Relaxed structures from a DFT study of these cases:
- W on Ga's site with added H near the interface of amorphous HfO2 on amorphous InGa3Zn2O8
- W on Ga's site near the interface of amorphous HfO2 on amorphous InGa3Zn2O8

They can include metastable forms and reference structures, such as a clean host or a free molecule. Learned potentials proposed many of the starting structures, and made any amorphous part.

A periodic cell (Ga29Hf40In10O160WZn20, charge +1, net moment 2 μB), relaxed in HSE06:
260
Lattice="11 0 0 0 11 0 0 0 25.96" pbc="T T T"
Ga 0.897 4.91 0.148
O 0.618 1.413 0.429
Ga 1.867 9.345 0.529
O 4.439 10.937 0.612
O 0.664 7.982 0.731
O 4.547 5.729 0.756
Zn 4.862 1.856 0.918
O 10.292 5.836 0.917
O 3.505 8.454 0.907
In 9.68 2.439 0.98
O 7.724 9.974 1.297
O 1.855 5.595 1.617
Zn 7.298 0.832 1.727
O 7.213 5.82 1.679
Zn 7.152 7.946 1.749
In 9.804 9.875 1.803
O 1.023 10.35 1.859
O 3.209 1.968 2.029
Ga 1.42 1.316 2.139
O 6.27 2.601 2.104
Ga 4.593 9.758 2.078
Zn 5.741 4.559 2.17
Ga 0.5 6.812 2.232
O 9.141 7.828 2.211
Zn 2.712 3.851 2.251
In 3.482 6.827 2.447
O 9.37 0.904 2.45
O 0.859 3.157 2.525
O 8.994 3.687 2.507
Ga 8.93 5.559 2.464
O 5.331 8.074 2.831
O 5.804 0.037 3.013
O 1.681 7.855 3.198
O 4.047 4.83 3.328
O 3.337 10.16 3.362
O 10.575 5.826 3.516
Zn 4.055 0.999 3.602
Zn 7.66 2.793 3.591
Ga 1.492 9.69 3.648
Ga 0.274 4.159 3.949
O 10.352 9.64 3.944
O 1.158 0.739 3.987
O 8.147 6.14 4.154
In 9.163 7.938 4.388
In 10.087 0.805 4.5
Ga 6.785 10.639 4.497
Ga 5.61 7.836 4.693
O 7.224 8.884 4.667
O 6.58 3.71 4.84
O 3.65 7.008 4.757
O 8.014 1.023 4.906
O 10.359 3.002 5.045
O 1.579 4.958 5.102
Ga 3.422 5.155 5.084
O 3.608 1.935 5.158
Ga 7.323 5.223 5.479
O 1.766 9.522 5.55
O 5.989 6.43 5.782
Zn 5.103 2.874 5.86
O 5.92 0.181 6.023
In 1.964 0.961 5.974
Ga 2.913 8.18 5.983
O 10.127 7.57 6.293
Zn 0.767 6.177 6.437
O 4.685 8.692 6.354
O 10.732 0.177 6.47
O 4.103 4.468 6.626
Zn 0.131 9.258 6.665
Ga 7.484 1.114 6.789
Ga 10.599 3.235 6.843
O 8.302 5.166 7.064
Ga 4.809 10.346 7.178
O 1.07 2.252 7.347
O 6.269 2.406 7.338
O 1.994 7.428 7.406
O 3.133 0.03 7.507
O 9.121 2.242 7.465
Zn 5.614 7.199 7.48
O 0.039 4.851 7.634
Ga 9.002 6.801 7.632
O 8.312 10.681 7.734
O 7.442 7.744 8.004
Ga 9.925 0.571 8.161
Ga 4.328 4.582 8.442
In 7.703 3.612 8.51
O 0.412 9.845 8.668
O 5.779 10.257 8.716
O 4.294 6.518 8.825
Ga 7.456 9.406 8.842
Zn 1.866 2.613 8.987
O 10.255 6.977 9.046
Ga 2.214 10.386 8.986
Zn 5.391 1.668 9.077
O 6.058 4.72 9.135
O 3.776 2.968 9.161
Ga 2.567 7.334 9.268
O 3.397 9.08 9.524
O 7.214 1.875 9.555
O 9.359 4.368 9.599
W 10.907 5.176 9.642
O 1.925 5.604 9.737
O 9.858 0.903 9.987
Ga 10.683 8.692 10
O 1.958 0.836 10.091
O 8.851 9.071 10.144
In 5.922 6.42 10.303
O 0.856 3.472 10.432
O 6.346 8.532 10.448
Ga 4.884 9.819 10.548
O 4.82 0.679 10.648
O 1.286 7.979 10.643
Ga 8.249 1.405 10.9
Zn 0.401 0.413 11.122
O 7.797 6.251 11.225
In 3.406 1.917 11.326
Ga 7.961 8.071 11.424
Ga 1.895 4.882 11.604
O 10.943 5.444 11.612
O 8.483 3.012 11.705
O 3.505 3.953 11.773
O 10.864 9.618 11.858
In 10.412 3.211 12.085
O 4.945 6.545 12.117
O 4.571 9.509 12.347
O 7.766 0.38 12.356
Zn 7.87 4.713 12.423
Ga 1.015 8.163 12.518
O 10.791 1.25 12.756
Ga 4.718 4.88 12.766
O 2.047 6.36 12.863
O 2.616 1.017 12.984
Zn 9.568 10.608 12.962
O 1.115 3.724 13.248
O 6.232 3.96 13.193
Zn 5.688 8.169 13.155
O 7.65 8.426 13.153
O 10.55 7.468 13.5
Zn 3.34 10.264 13.539
O 9.397 4.539 13.716
Hf 0.168 5.593 13.885
O 2.056 8.667 14.029
Hf 7.089 0.779 14.242
Hf 1.274 1.839 14.258
Zn 8.943 7.818 14.466
O 4.252 5.116 14.576
Hf 3.171 6.921 14.682
O 8.746 10.676 14.757
O 5.358 1.847 14.933
O 4.974 7.859 14.935
O 10.544 2.507 15.213
Hf 5.71 3.856 15.234
O 0.527 0.136 15.318
O 8.022 2.167 15.333
O 1.649 5.72 15.318
O 6.064 10.439 15.328
O 3.167 10.572 15.453
O 2.473 2.561 15.65
O 7.258 4.995 15.722
O 10.182 5.796 15.73
Hf 9.174 4.013 15.788
Hf 9.726 0.87 16.049
O 8.043 7.916 16.104
Hf 1.497 9.529 16.17
Hf 4.613 0.567 16.397
Hf 6.182 8.682 16.454
O 2.686 7.702 16.565
O 10.997 8.094 16.711
O 0.168 3.959 17.144
Hf 0.756 6.2 17.078
O 5.378 3.936 17.209
Hf 1.994 3.088 17.449
O 10.048 10.37 17.477
O 5.512 7.135 17.614
O 4.808 9.737 17.633
O 6.09 1.125 17.708
O 8.547 4.256 17.708
Hf 9.154 8.474 17.779
O 3.597 1.763 17.933
O 9.541 1.836 17.856
Hf 6.9 5.519 17.85
O 2.171 10.06 17.908
O 2.337 4.996 18.032
O 7.418 9.562 17.997
Hf 3.664 8.071 18.417
O 1.088 1.645 18.57
O 8.275 6.8 18.669
Hf 5.371 2.751 18.889
Hf 10.126 3.615 18.899
O 10.822 5.741 18.905
O 1.703 7.543 19.023
Hf 10.243 0.437 19.187
Hf 6.606 10.968 19.334
Hf 2.753 0.416 19.39
O 6.241 4.639 19.538
O 10.171 8.398 19.559
O 3.892 6.467 19.717
O 7.045 2.044 19.856
O 4.733 0.915 20.038
Hf 1.838 5.657 19.955
O 3.432 9.419 20.053
O 8.53 10.786 20.116
O 0.895 3.845 20.222
O 0.869 10.726 20.207
O 8.948 4.5 20.268
O 9.993 2.064 20.439
O 4.223 3.433 20.441
Hf 9.506 6.477 20.433
Hf 0.958 8.743 20.565
O 6.26 9.774 20.998
O 2.421 1.578 21.132
Hf 4.772 5.322 21.218
Hf 7.625 3.337 21.283
O 0.452 6.762 21.293
O 8.118 7.681 21.312
Hf 0.636 2.314 21.545
O 2.705 5.593 21.776
Hf 8.226 9.618 21.823
Hf 4.452 9.039 21.869
Hf 4.254 2.008 22.026
O 5.359 7.189 22.033
O 10.364 9.449 21.956
O 6.653 4.927 22.05
O 2.354 8.432 22.117
O 9.172 5.706 22.435
O 6.258 2.169 22.484
O 4.253 10.956 22.519
O 8.716 2.87 22.923
O 4.263 3.974 22.907
Hf 7.306 6.69 22.948
O 0.526 3.499 23.132
Hf 1.696 6.779 23.1
O 0.491 0.961 23.248
O 7.34 8.7 23.506
O 8.768 10.768 23.485
Hf 10.748 10.165 23.763
Hf 9.682 4.416 23.886
O 3.211 1.725 24.035
O 0.386 8.216 23.973
O 4.327 8.914 24.018
Hf 7.149 2.19 24.364
O 3.163 6.359 24.417
O 0.351 5.812 24.488
O 5.841 5.948 24.483
Hf 3.976 10.855 24.546
O 6.128 0.313 24.603
Hf 1.312 2.206 24.689
O 8.56 6.457 24.703
Hf 4.198 4.489 24.791
O 1.961 10.332 24.959
O 8.135 3.844 25.139
Hf 7.556 9.991 25.143
O 5.489 3.007 25.355
Hf 10.219 7.38 25.397
Hf 4.703 7.452 25.373
O 10.738 3.524 25.517
O 2.388 3.833 25.537
O 9.668 9.424 25.506
O 8.233 1.216 25.84
Zn 7.241 5.411 25.793
O 6.368 8.377 25.927

A periodic cell (Ga30Hf40In10O160Zn20), relaxed in r2SCAN:
260
Lattice="11 0 0 0 11 0 0 0 25.96" pbc="T T T"
Ga 0.883 4.9 0.158
O 0.606 1.416 0.452
Ga 1.855 9.35 0.536
O 4.437 10.939 0.635
O 0.628 8.001 0.743
O 4.542 5.729 0.773
Zn 4.856 1.856 0.922
O 10.278 5.832 0.939
O 3.493 8.451 0.921
In 9.656 2.445 0.989
O 7.687 9.975 1.318
O 1.85 5.603 1.624
Zn 7.273 0.837 1.74
O 7.208 5.823 1.692
Zn 7.14 7.947 1.76
In 9.786 9.879 1.811
O 1.017 10.356 1.877
O 3.212 1.977 2.054
O 6.26 2.608 2.111
Ga 4.595 9.766 2.097
Ga 1.415 1.33 2.155
Zn 5.733 4.561 2.157
Ga 0.486 6.812 2.241
O 9.119 7.827 2.237
Zn 2.715 3.866 2.252
O 9.356 0.909 2.466
O 0.853 3.175 2.533
O 8.97 3.682 2.534
Ga 8.916 5.554 2.501
In 3.479 6.836 2.461
O 5.347 8.089 2.841
O 5.8 0.058 3.054
O 1.661 7.858 3.213
O 4.071 4.834 3.325
O 3.338 10.161 3.388
O 10.569 5.83 3.546
Zn 4.051 1.008 3.637
Zn 7.636 2.797 3.616
Ga 1.477 9.698 3.662
O 1.159 0.757 3.999
Ga 0.302 4.17 3.986
O 10.335 9.66 3.963
O 8.127 6.125 4.194
In 9.159 7.934 4.415
In 10.088 0.848 4.529
Ga 6.787 10.673 4.546
O 3.678 7.033 4.748
Ga 5.626 7.852 4.709
O 7.229 8.912 4.692
O 8.017 1.058 4.929
O 6.551 3.703 4.86
O 10.385 3.023 5.086
O 1.646 4.988 5.065
Ga 3.494 5.161 5.093
O 3.607 1.954 5.187
Ga 7.305 5.199 5.538
O 1.746 9.512 5.545
O 5.984 6.439 5.798
Zn 5.126 2.819 5.948
In 1.941 0.99 6.008
Ga 2.944 8.217 5.978
O 5.924 0.244 6.062
O 10.123 7.597 6.297
Zn 0.835 6.186 6.415
O 4.717 8.725 6.359
O 10.785 0.204 6.486
O 4.163 4.473 6.625
Zn 0.115 9.261 6.673
Ga 7.518 1.177 6.855
Ga 10.573 3.32 6.914
O 8.257 5.175 7.131
Ga 4.828 10.378 7.219
O 1.08 2.341 7.355
O 6.331 2.469 7.416
O 2.037 7.434 7.382
O 9.139 2.219 7.455
O 10.933 4.992 7.548
Zn 5.646 7.222 7.503
O 3.113 10.977 7.475
Ga 9.028 6.791 7.655
O 8.343 10.691 7.744
O 7.461 7.79 7.972
Ga 9.961 0.578 8.197
Ga 4.433 4.556 8.445
O 0.394 9.792 8.631
In 7.917 3.651 8.718
O 4.348 6.487 8.815
O 5.805 10.323 8.752
Ga 7.475 9.425 8.877
Zn 1.926 2.594 8.967
Ga 2.22 10.271 8.959
O 3.849 2.942 9.081
O 10.167 7.036 9.107
Zn 5.455 1.726 9.178
O 6.146 4.699 9.197
Ga 2.595 7.276 9.251
Ga 10.95 5.382 9.525
O 3.475 9.017 9.465
O 7.29 1.869 9.629
O 1.924 5.541 9.609
O 9.766 3.967 9.657
O 1.968 0.685 10.037
O 9.925 0.909 10.025
Ga 10.681 8.672 10.012
O 8.86 9.151 10.181
In 5.967 6.434 10.319
O 6.386 8.556 10.45
O 1.33 7.969 10.61
Ga 4.901 9.866 10.565
O 4.768 0.732 10.697
O 1.455 3.103 10.751
Ga 8.29 1.339 10.988
O 7.9 6.24 11.131
Zn 0.486 0.314 11.166
In 3.273 1.974 11.339
Ga 1.996 4.893 11.436
Ga 8.023 8.063 11.44
O 0.105 5.286 11.546
In 10.522 3.168 11.605
O 3.644 4.043 11.74
O 10.865 9.56 11.877
O 8.551 2.857 11.959
O 5.008 6.641 12.131
Zn 7.999 4.689 12.336
O 7.696 0.25 12.355
O 4.62 9.522 12.356
Ga 1.05 8.107 12.511
O 10.745 1.194 12.712
Ga 4.786 4.963 12.772
O 2.136 6.34 12.831
O 2.555 0.935 12.992
Zn 9.523 10.55 12.992
O 6.326 4.073 13.123
Zn 5.773 8.215 13.182
O 7.75 8.326 13.198
O 1.05 3.634 13.344
O 10.573 7.376 13.403
Zn 3.356 10.234 13.538
O 9.351 4.706 13.745
Hf 0.233 5.499 13.789
O 2.069 8.648 14.035
Hf 7.008 0.909 14.187
Hf 1.152 1.816 14.155
Zn 8.957 7.402 14.502
O 4.352 5.152 14.586
O 5.206 1.947 14.738
Hf 3.225 6.885 14.666
O 8.662 10.89 14.792
O 4.98 7.946 14.937
O 10.416 2.429 15.234
O 7.705 2.543 15.183
Hf 5.937 3.881 15.161
O 0.515 0.052 15.315
O 1.68 5.683 15.299
O 6.004 10.604 15.345
O 3.267 10.453 15.482
O 2.502 2.242 15.669
Hf 9.168 4.066 15.741
O 7.309 5.22 15.731
O 10.187 5.875 15.717
Hf 9.794 0.774 16.128
O 8.026 8 16.058
Hf 1.544 9.488 16.144
Hf 4.423 0.858 16.239
Hf 6.176 8.815 16.432
O 2.715 7.66 16.579
O 0.026 8.101 16.696
Hf 0.771 6.208 17.037
O 5.439 3.937 17.13
O 0.11 3.956 17.078
Hf 1.922 3.046 17.377
O 5.946 1.171 17.622
O 5.518 7.186 17.576
O 10.136 10.332 17.551
O 8.515 4.249 17.681
Hf 9.167 8.462 17.728
Hf 6.874 5.58 17.805
O 9.445 1.783 17.889
O 7.493 9.646 17.926
O 4.916 9.732 17.884
O 2.202 10.082 17.886
O 3.533 1.855 17.989
O 2.32 4.927 18.029
Hf 3.697 8.079 18.411
O 1.009 1.688 18.561
O 8.276 6.822 18.643
Hf 5.333 2.806 18.841
Hf 10.075 3.605 18.86
O 10.809 5.732 18.869
O 1.694 7.529 19.003
Hf 6.446 10.923 19.217
Hf 10.117 0.402 19.264
Hf 2.698 0.431 19.378
O 6.17 4.697 19.504
O 10.167 8.398 19.549
O 3.894 6.484 19.707
O 6.974 2.048 19.801
Hf 1.821 5.638 19.926
O 4.662 0.908 20.041
O 3.289 9.417 20.101
O 8.397 10.782 20.118
O 8.904 4.511 20.239
O 0.812 10.745 20.206
O 0.82 3.865 20.258
O 4.189 3.436 20.434
Hf 9.501 6.485 20.407
O 9.897 2.079 20.469
Hf 0.982 8.744 20.527
O 6.162 9.725 20.943
O 2.369 1.588 21.149
Hf 7.633 3.279 21.25
Hf 4.778 5.314 21.183
O 0.438 6.769 21.274
O 8.076 7.665 21.292
Hf 0.582 2.327 21.543
O 2.689 5.589 21.757
Hf 8.124 9.609 21.795
Hf 4.396 9.023 21.87
O 10.278 9.467 21.926
Hf 4.231 1.996 21.991
O 6.663 4.892 22.027
O 5.33 7.168 22.05
O 2.311 8.431 22.163
O 9.181 5.708 22.432
O 6.246 2.139 22.472
O 4.222 10.945 22.522
O 8.71 2.852 22.927
O 4.256 3.962 22.898
Hf 7.285 6.663 22.932
O 0.517 3.5 23.146
Hf 1.662 6.757 23.081
O 0.437 0.953 23.261
O 7.28 8.679 23.505
O 8.682 10.775 23.474
Hf 10.659 10.161 23.724
Hf 9.663 4.413 23.883
O 3.193 1.728 24.042
O 0.327 8.214 23.956
O 4.306 8.91 24.032
Hf 7.141 2.172 24.352
O 3.135 6.341 24.416
O 0.333 5.81 24.504
O 5.822 5.924 24.485
Hf 3.959 10.858 24.55
O 6.099 0.307 24.61
Hf 1.293 2.181 24.691
O 8.533 6.451 24.708
Hf 4.179 4.465 24.774
O 1.957 10.347 24.978
O 8.112 3.838 25.144
Hf 7.511 9.97 25.147
O 5.478 2.992 25.358
Hf 4.678 7.434 25.366
Hf 10.193 7.379 25.396
O 10.718 3.52 25.522
O 9.615 9.422 25.506
O 2.373 3.818 25.556
Zn 7.218 5.405 25.804
O 8.21 1.207 25.853
O 6.348 8.355 25.941

A periodic cell (Ga29HHf40In10O160WZn20, charge +4), relaxed in r2SCAN:
261
Lattice="11 0 0 0 11 0 0 0 25.96" pbc="T T T"
O 6.287 8.44 0.001
Ga 0.878 4.918 0.174
O 0.639 1.458 0.521
Ga 1.817 9.437 0.584
O 4.366 10.983 0.658
O 4.531 5.757 0.781
O 10.295 5.889 0.945
O 0.471 8.188 0.876
O 3.429 8.492 0.923
Zn 4.853 1.877 0.982
In 9.73 2.455 1.08
O 7.746 9.981 1.315
O 1.849 5.638 1.629
Zn 7.32 0.856 1.741
O 7.215 5.872 1.731
Zn 7.128 7.992 1.762
In 9.828 9.84 1.858
O 1.072 10.438 1.982
O 3.236 2.015 2.138
O 6.268 2.664 2.123
Zn 5.718 4.601 2.071
Ga 4.544 9.814 2.112
Ga 1.459 1.357 2.229
Zn 2.715 3.897 2.335
Ga 0.506 6.859 2.277
O 9.066 7.809 2.351
O 9.361 0.901 2.498
O 8.975 3.731 2.55
Ga 8.944 5.613 2.539
In 3.469 6.841 2.481
O 0.855 3.189 2.593
O 5.292 8.125 2.803
O 5.815 0.103 3.01
O 1.705 7.909 3.208
O 4.126 4.833 3.356
O 3.384 10.197 3.505
Zn 7.591 2.907 3.588
O 10.636 5.85 3.573
Zn 4.083 1.054 3.721
Ga 1.522 9.725 3.749
Ga 0.313 4.195 4.043
O 10.328 9.682 4.041
O 1.191 0.797 4.108
O 8.234 6.037 4.3
In 10.106 0.86 4.53
In 9.092 7.957 4.49
Ga 6.781 10.671 4.494
Ga 5.515 7.899 4.65
O 7.146 8.904 4.713
O 3.612 6.97 4.757
O 8.066 0.964 5
O 10.334 3.034 5.103
O 6.64 3.526 5.089
O 3.62 2.094 5.221
O 1.749 4.796 5.177
Ga 3.614 5.097 5.162
Ga 7.24 5.166 5.521
O 5.914 6.413 5.634
O 1.657 9.402 5.62
O 5.877 0.274 5.991
Ga 2.856 8.115 5.98
In 1.904 1.288 6.057
Zn 5.105 2.829 6.136
O 4.639 8.732 6.29
O 9.815 7.848 6.449
O 10.83 0.38 6.601
Zn 10.974 9.377 6.604
Ga 7.495 1.083 6.807
O 4.199 4.5 6.827
Zn 1.179 5.73 6.76
Ga 10.415 3.407 6.902
Ga 4.752 10.389 7.115
O 7.894 5.192 7.271
Zn 5.741 7.258 7.314
O 3.055 0.067 7.404
O 1.059 2.693 7.395
O 10.502 5.182 7.405
O 2.111 7.254 7.449
O 6.299 2.266 7.596
Ga 9.089 6.603 7.602
O 9.09 2.317 7.656
O 8.352 10.768 7.873
O 7.457 7.655 8.241
Ga 9.987 0.64 8.303
In 7.596 3.587 8.625
O 5.773 10.367 8.642
Ga 4.263 4.59 8.731
O 4.646 6.702 8.746
O 0.322 9.844 8.655
Ga 2.166 10.287 8.829
Ga 7.439 9.42 8.876
Zn 1.839 2.529 9.057
Zn 5.474 1.458 9.228
O 3.821 2.763 9.203
H 10.865 6.55 9.187
Ga 2.844 7.258 9.217
O 10.023 7.027 9.32
O 3.44 9.087 9.399
O 5.977 4.567 9.629
O 2.727 5.379 9.579
O 1.97 0.649 10.009
O 7.217 1.978 10.111
In 6.277 6.61 10.104
Ga 10.66 8.788 10.055
O 9.987 1.048 10.176
O 8.864 9.427 10.24
O 8.679 4.358 10.316
O 1.361 7.824 10.416
O 6.384 8.752 10.513
O 0.244 5.3 10.615
Ga 4.782 9.777 10.595
O 4.903 0.587 10.872
O 1.293 3.005 10.881
Ga 8.316 0.765 10.998
Ga 2.047 4.729 11.167
W 9.608 5.663 11.239
O 8.168 6.846 11.165
In 3.374 1.882 11.254
Zn 0.957 0.068 11.498
Zn 7.219 3.297 11.588
Ga 7.841 8.774 11.759
In 10.472 2.598 11.912
O 3.54 3.834 11.912
O 5.133 6.532 11.857
O 0.022 9.363 11.929
Ga 1.155 7.772 12.278
O 4.335 9.164 12.283
O 7.617 10.604 12.294
O 8.418 1.973 12.498
Ga 4.802 4.928 12.537
O 10.481 6.814 12.614
O 9.613 4.472 12.657
O 1.986 5.998 12.697
O 2.594 0.668 12.776
O 10.952 0.9 12.953
O 6.294 3.995 13.049
Zn 5.575 7.959 13.141
O 7.51 8.04 13.424
Zn 10.097 10.188 13.482
O 0.816 3.297 13.631
Zn 3.364 9.991 13.599
Hf 0.367 5.193 13.834
O 1.954 8.34 13.917
Hf 7.302 0.79 14.079
Hf 1.54 1.345 14.383
O 4.28 5.203 14.379
Zn 8.276 6.769 14.644
Hf 3.12 6.86 14.736
O 5.64 1.943 14.819
O 8.721 10.61 14.81
O 4.811 7.921 14.949
Hf 5.659 3.934 15.104
O 9.818 5.594 15.098
O 0.319 10.614 15.079
O 5.96 10.533 15.165
O 8.425 2.15 15.289
O 1.567 5.62 15.384
O 2.891 10.678 15.354
O 2.962 2.334 15.528
O 7.29 5.025 15.566
O 0.364 1.976 15.948
Hf 9.049 3.95 16.041
Hf 4.53 0.783 16.211
Hf 9.797 0.761 16.151
O 7.794 7.662 16.312
Hf 1.342 9.372 16.297
Hf 6.08 8.853 16.395
O 2.579 7.644 16.591
O 10.826 7.919 16.706
O 10.924 4.161 17.031
O 5.381 4.018 17.08
Hf 1.801 2.942 17.181
Hf 0.794 6.184 17.235
O 4.664 9.837 17.509
O 10.105 10.318 17.533
O 5.925 1.224 17.614
O 5.375 7.268 17.623
O 8.387 4.325 17.799
Hf 6.769 5.717 17.846
Hf 9.019 8.444 17.812
O 3.447 1.841 17.933
O 9.454 1.864 17.869
O 7.37 9.699 17.886
O 2.007 10.09 17.934
O 2.188 4.793 18.062
Hf 3.614 8.12 18.455
O 0.977 1.818 18.642
Hf 5.248 2.876 18.827
O 8.172 6.843 18.802
Hf 10.115 3.657 19.003
O 10.743 5.735 18.952
O 1.619 7.48 18.962
Hf 6.496 0.073 19.285
Hf 10.137 0.468 19.256
Hf 2.696 0.5 19.395
O 6.045 4.824 19.45
O 10.106 8.398 19.555
O 3.797 6.498 19.717
O 6.934 2.146 19.784
O 4.666 0.961 19.994
Hf 1.802 5.621 20.028
O 3.357 9.47 20.033
O 8.418 10.838 20.103
O 0.786 10.79 20.231
O 8.882 4.518 20.311
O 0.745 3.904 20.388
O 9.89 2.089 20.488
O 4.176 3.468 20.457
Hf 9.449 6.493 20.529
Hf 0.886 8.772 20.561
O 6.169 9.796 20.897
O 2.386 1.601 21.152
Hf 4.761 5.359 21.219
Hf 7.606 3.283 21.333
O 0.422 6.783 21.305
O 8.066 7.705 21.364
Hf 0.579 2.267 21.603
O 2.68 5.604 21.816
Hf 8.102 9.65 21.819
Hf 4.4 9.074 21.883
O 10.295 9.442 21.94
O 6.659 4.938 22.005
O 5.3 7.211 22.036
Hf 4.225 2.052 22.054
O 2.31 8.461 22.084
O 6.244 2.163 22.506
O 9.141 5.746 22.533
O 4.26 10.991 22.53
O 8.739 2.817 22.934
O 4.279 4.007 22.925
Hf 7.234 6.721 23.007
Hf 1.677 6.815 23.131
O 0.546 3.472 23.177
O 0.438 0.959 23.286
O 7.136 8.777 23.462
O 8.688 10.781 23.463
Hf 10.67 10.171 23.756
Hf 9.713 4.364 23.868
O 3.205 1.759 24.031
O 0.417 8.264 24.018
O 4.234 8.94 24.03
Hf 7.128 2.232 24.425
O 0.316 5.831 24.499
O 5.799 5.99 24.503
O 3.114 6.372 24.455
Hf 3.96 10.89 24.575
O 6.1 0.354 24.681
Hf 1.315 2.175 24.747
Hf 4.175 4.507 24.818
O 8.443 6.742 24.781
O 8.071 3.986 25.039
O 1.927 10.44 25.017
Hf 7.513 9.983 25.15
O 5.463 3.034 25.409
Hf 10.205 7.405 25.409
Hf 4.634 7.496 25.402
O 9.613 9.463 25.476
O 10.706 3.536 25.551
O 2.366 3.837 25.564
Zn 7.253 5.526 25.827
O 8.232 1.314 25.889
